Relaxed crystal structures

U2CAs (R-3m), relaxed in r2SCAN:
{"group": "R-3m", "cell": {"a": 3.751, "c": 19.916}, "sites": [["U", "6c", 0, 0, 0.2364], ["As", "3a", 0, 0, 0], ["C", "3b", 0, 0, 0.5]]}

U5CAs2S2 (C2/m), relaxed in r2SCAN:
{"group": "C2/m", "cell": {"a": 13.246, "b": 3.869, "c": 10.044, "beta": 120.81}, "sites": [["U", "4i", 0.5805, 0, 0.9089], ["U", "4i", 0.8138, 0, 0.7206], ["U", "2c", 0, 0, 0.5], ["As", "4i", 0.1935, 0, 0.8062], ["S", "4i", 0.3933, 0, 0.5903], ["C", "2a", 0, 0, 0]]}

U2C2As (C2/m), relaxed in r2SCAN:
{"group": "C2/m", "cell": {"a": 7.186, "b": 3.847, "c": 7.077, "beta": 114.89}, "sites": [["U", "4i", 0.7192, 0, 0.2129], ["C", "4i", 0.9353, 0, 0.0491], ["As", "2d", 0, 0.5, 0.5]]}

U4C3As2 (C2/m), relaxed in r2SCAN:
{"group": "C2/m", "cell": {"a": 13.654, "b": 3.66, "c": 6.773, "beta": 96.74}, "sites": [["U", "4i", 0.1123, 0, 0.3993], ["U", "4i", 0.6032, 0, 0.8693], ["C", "4i", 0.0275, 0, 0.092], ["C", "2d", 0, 0.5, 0.5], ["As", "4i", 0.253, 0, 0.7596]]}

U6C5As3 (C2/m), relaxed in r2SCAN:
{"group": "C2/m", "cell": {"a": 21.073, "b": 3.68, "c": 7.173, "beta": 112.05}, "sites": [["U", "4i", 0.9106, 0, 0.2038], ["U", "4i", 0.2398, 0, 0.2141], ["U", "4i", 0.571, 0, 0.2236], ["C", "4i", 0.3143, 0, 0.0491], ["C", "4i", 0.3573, 0, 0.9434], ["C", "2a", 0, 0, 0], ["As", "4i", 0.1653, 0, 0.5077], ["As", "2d", 0, 0.5, 0.5]]}

U8C7As4 (P2/m), relaxed in r2SCAN:
{"group": "P2/m", "cell": {"a": 13.919, "b": 3.672, "c": 7.239, "beta": 112.02}, "sites": [["U", "2m", 0.8704, 0, 0.2025], ["U", "2n", 0.1052, 0.5, 0.2288], ["U", "2m", 0.3586, 0, 0.2193], ["U", "2n", 0.6101, 0.5, 0.2121], ["C", "1a", 0, 0, 0], ["C", "2m", 0.47, 0, 0.0578], ["C", "2n", 0.2143, 0.5, 0.0623], ["C", "2n", 0.2766, 0.5, 0.9529], ["As", "1f", 0, 0.5, 0.5], ["As", "1h", 0.5, 0.5, 0.5], ["As", "2m", 0.2473, 0, 0.5089]]}

U5As2S3 (R-3m), relaxed in r2SCAN:
{"group": "R-3m", "cell": {"a": 3.951, "c": 51.602}, "sites": [["U", "6c", 0, 0, 0.1024], ["U", "6c", 0, 0, 0.301], ["U", "3b", 0, 0, 0.5], ["As", "6c", 0, 0, 0.4007], ["S", "6c", 0, 0, 0.1991], ["S", "3a", 0, 0, 0]]}
